Relaxed structures: F-43m InAs(110) on P21/c SrBiO3(10-1)

2 cells of InAs(110) on 1 of SrBiO3(10-1), with [001] along [010]; the film is strained by +0.5% and −1.5% in the plane and +0.2% along its normal. The learned potential PET-MAD placed the film on the substrate, for up to three pairs of terminations. DFT then relaxed up to 6 Å on each side of the interface, with the rest of the substrate held and the rest of the film rigid, and the same atoms of each slab alone.

The interface (22 As, 16 Bi, 22 In, 48 O and 16 Sr atoms), relaxed in r2SCAN+rVV10:
124
Lattice="6.1206 0 0 0 8.4787 0 0 0 60.48" pbc="T T F"
O 0.703 8.381 7.133
O 0.891 4.292 7.296
O 3.132 2.191 7.467
Sr 5.752 2.084 7.686
Bi 2.608 0.007 7.849
Sr 5.74 6.345 7.989
Bi 2.75 4.156 8.127
O 3.154 6.234 8.205
O 4.709 3.959 9.06
O 4.912 0.44 9.34
O 1.909 0.308 9.868
O 2.045 3.902 10.032
O 0.263 6.437 10.344
Sr 3.413 2.017 10.893
Bi 6.114 4.207 10.948
Bi 0.009 8.467 10.927
Sr 2.778 6.349 10.979
O 5.944 2.007 11.563
O 4.365 7.989 12.049
O 4.231 4.676 12.193
O 1.17 8.041 12.661
O 1.305 4.729 12.804
O 2.805 2.22 13.294
Sr 5.811 6.366 13.833
Bi 3.06 0 13.911
Bi 3.06 4.239 13.911
Sr 0.31 2.113 13.989
O 3.316 6.259 14.528
O 4.816 3.75 15.018
O 4.95 0.437 15.161
O 1.89 3.802 15.629
O 1.756 0.489 15.773
O 0.255 6.46 16.263
Sr 3.37 2.127 16.802
Bi 0 0 16.879
Bi 0 4.239 16.879
Sr 2.75 6.352 16.957
O 5.865 2.019 17.496
O 4.365 7.989 17.986
O 4.231 4.677 18.129
O 1.17 8.042 18.598
O 1.305 4.729 18.741
O 2.805 2.22 19.231
Bi 3.06 0 19.848
Bi 3.06 4.239 19.848
Sr 5.811 6.366 19.77
Sr 0.31 2.113 19.925
O 3.316 6.259 20.464
O 4.816 3.75 20.954
O 4.95 0.437 21.098
O 1.89 3.802 21.566
O 1.756 0.489 21.709
O 0.255 6.46 22.199
Sr 3.37 2.127 22.738
Bi 0 0 22.816
Bi 0 4.239 22.816
Sr 2.75 6.352 22.894
O 5.865 2.019 23.433
O 4.365 7.989 23.923
O 4.231 4.677 24.066
O 1.17 8.042 24.534
O 1.295 4.792 24.601
O 2.773 2.258 25.183
Sr 5.762 6.367 25.623
Bi 2.976 0.066 25.796
Bi 2.979 4.273 25.762
Sr 0.2 2.12 25.907
O 3.268 6.295 26.294
O 4.758 3.803 27.003
O 4.789 0.733 27.305
O 1.689 3.904 27.392
O 1.574 0.402 27.477
O 5.979 6.404 28.093
Sr 2.995 2.116 28.615
Sr 2.663 6.417 28.605
Bi 5.811 4.392 28.807
Bi 5.883 8.451 28.928
O 3.808 4.444 29.728
O 3.756 8.33 29.77
O 0.774 2.184 29.979
As 1.204 6.304 31.434
As 1.554 2.127 31.584
In 2.974 4.397 31.661
In 2.913 8.3 31.663
In 6.021 2.103 33.664
As 4.539 4.251 33.742
In 0.008 6.337 33.735
As 4.532 8.428 33.718
As 1.441 2.096 35.826
In 3 4.206 35.873
As 1.492 6.347 35.89
In 3.018 8.477 35.865
In 6.076 2.102 38.016
As 4.528 4.222 38.016
In 6.076 6.341 38.016
As 4.528 8.461 38.016
As 1.468 2.102 40.173
In 3.015 4.222 40.174
As 1.468 6.342 40.173
In 3.015 8.461 40.174
In 6.076 2.102 42.331
As 4.528 4.222 42.331
In 6.076 6.341 42.331
As 4.528 8.461 42.331
As 1.468 2.102 44.489
In 3.015 4.222 44.489
As 1.468 6.342 44.489
In 3.015 8.461 44.489
In 6.076 2.102 46.646
As 4.528 4.222 46.646
In 6.076 6.341 46.646
As 4.528 8.461 46.646
As 1.435 2.107 48.826
In 2.994 4.227 48.767
As 1.435 6.346 48.826
In 2.994 8.466 48.767
As 4.537 4.23 50.921
As 4.537 8.47 50.921
In 6.085 2.111 51.047
In 6.085 6.35 51.047
In 2.574 4.23 52.619
In 2.574 8.47 52.619
As 1.264 2.11 53.363
As 1.264 6.349 53.363

The strained slab of F-43m InAs(110) alone (22 As and 22 In atoms), relaxed in r2SCAN+rVV10:
44
Lattice="6.1206 0 0 0 8.4787 0 0 0 35.84" pbc="T T F"
As 1.252 2.107 6.887
As 1.252 6.347 6.887
In 2.56 4.229 7.63
In 2.561 8.468 7.628
In 6.072 2.107 9.204
In 6.072 6.346 9.204
As 4.523 4.226 9.331
As 4.522 8.465 9.33
As 1.422 2.11 11.426
As 1.422 6.349 11.426
In 2.98 4.229 11.486
In 2.98 8.469 11.486
In 6.062 2.107 13.607
As 4.514 4.227 13.606
In 6.062 6.346 13.607
As 4.514 8.466 13.606
As 1.454 2.107 15.764
In 3.001 4.227 15.764
As 1.454 6.347 15.764
In 3.001 8.466 15.764
In 6.062 2.107 17.922
As 4.514 4.227 17.921
In 6.062 6.346 17.922
As 4.514 8.466 17.921
As 1.454 2.107 20.079
In 3.001 4.227 20.079
As 1.454 6.347 20.079
In 3.001 8.466 20.079
In 6.062 2.107 22.237
As 4.514 4.227 22.237
In 6.062 6.346 22.237
As 4.514 8.466 22.237
As 1.421 2.112 24.417
In 2.98 4.232 24.357
As 1.421 6.351 24.417
In 2.98 8.471 24.357
As 4.523 4.236 26.512
As 4.523 8.475 26.512
In 6.071 2.116 26.637
In 6.071 6.355 26.637
In 2.56 4.235 28.21
In 2.56 8.475 28.21
As 1.25 2.115 28.953
As 1.25 6.354 28.953

The interface (22 As, 16 Bi, 22 In, 48 O and 16 Sr atoms), relaxed in r2SCAN+rVV10:
124
Lattice="6.1206 0 0 0 8.4787 0 0 0 60.48" pbc="T T F"
O 4.237 8.45 6.914
O 0.944 8.107 7.257
Sr 5.795 1.707 7.627
O 2.297 2.08 8.051
Bi 2.766 4.231 8.147
Sr 5.494 6.578 8.138
Bi 2.673 8.473 8.174
O 4.806 3.989 8.45
O 3.13 6.495 8.78
O 4.906 0.515 9.54
O 1.927 0.254 10.198
O 2.175 4.09 10.168
O 0.154 6.453 10.536
Sr 3.383 2.09 11.044
Bi 6.116 0.008 11.137
Bi 0.111 4.245 11.116
Sr 2.767 6.399 11.199
O 5.951 2.029 11.755
O 4.365 7.989 12.233
O 4.231 4.676 12.376
O 1.17 8.041 12.844
O 1.305 4.729 12.988
O 2.805 2.22 13.478
Sr 5.811 6.366 14.017
Bi 3.06 0 14.094
Bi 3.06 4.239 14.094
Sr 0.31 2.113 14.172
O 3.316 6.259 14.711
O 4.816 3.75 15.201
O 4.95 0.437 15.344
O 1.89 3.802 15.813
O 1.756 0.489 15.956
O 0.255 6.46 16.446
Sr 3.37 2.127 16.985
Bi 0 0 17.063
Bi 0 4.239 17.063
Sr 2.75 6.352 17.14
O 5.865 2.019 17.679
O 4.365 7.989 18.169
O 4.231 4.677 18.313
O 1.17 8.042 18.781
O 1.305 4.729 18.924
O 2.805 2.22 19.414
Bi 3.06 0 20.031
Bi 3.06 4.239 20.031
Sr 5.811 6.366 19.953
Sr 0.31 2.113 20.109
O 3.316 6.259 20.648
O 4.816 3.75 21.138
O 4.95 0.437 21.281
O 1.89 3.802 21.749
O 1.756 0.489 21.893
O 0.255 6.46 22.383
Sr 3.37 2.127 22.922
Bi 0 0 22.999
Bi 0 4.239 22.999
Sr 2.75 6.352 23.077
O 5.865 2.019 23.616
O 4.365 7.989 24.106
O 4.231 4.677 24.249
O 1.17 8.042 24.718
O 1.239 4.729 24.816
O 2.658 2.259 25.377
Sr 5.749 6.326 25.842
Bi 2.98 4.269 25.906
Bi 2.98 0.03 25.958
Sr 0.134 2.28 26.102
O 3.171 6.328 26.322
O 4.615 3.881 27.134
O 4.994 0.812 27.639
O 1.741 4.016 27.637
O 1.883 0.147 27.929
O 5.604 6.513 28.235
Sr 3.231 2.269 28.746
Sr 3.202 6.219 28.754
Bi 0.105 8.359 29.087
Bi 0.15 4.409 29.211
O 1.051 2.457 30.04
O 1.245 5.95 30.206
O 4.023 4.248 30.254
As 3.527 8.454 31.482
In 1.85 2.002 31.892
As 3.413 4.157 31.946
In 2.017 6.378 32.09
In 4.793 8.466 33.785
In 5.102 4.178 33.946
As 0.364 1.987 34.011
As 0.314 6.41 34.027
As 3.444 4.196 36.039
In 1.92 2.056 36.123
In 1.899 6.328 36.117
As 3.452 8.427 36.067
As 0.364 2.073 38.238
In 4.937 4.193 38.238
As 0.364 6.312 38.238
In 4.937 8.432 38.238
In 1.877 2.073 40.395
As 3.424 4.193 40.395
In 1.877 6.312 40.395
As 3.424 8.432 40.395
As 0.364 2.073 42.553
In 4.937 4.193 42.553
As 0.364 6.312 42.553
In 4.937 8.432 42.553
In 1.877 2.073 44.71
As 3.424 4.193 44.71
In 1.877 6.312 44.71
As 3.424 8.432 44.71
As 0.364 2.073 46.868
In 4.937 4.193 46.868
As 0.364 6.312 46.868
In 4.937 8.432 46.868
In 1.898 2.078 48.989
As 3.457 4.197 49.048
In 1.898 6.317 48.989
As 3.457 8.437 49.048
As 0.355 2.082 51.143
As 0.355 6.321 51.143
In 4.928 4.201 51.269
In 4.928 8.441 51.269
In 2.318 2.081 52.841
In 2.318 6.321 52.841
As 3.628 4.2 53.584
As 3.628 8.44 53.584
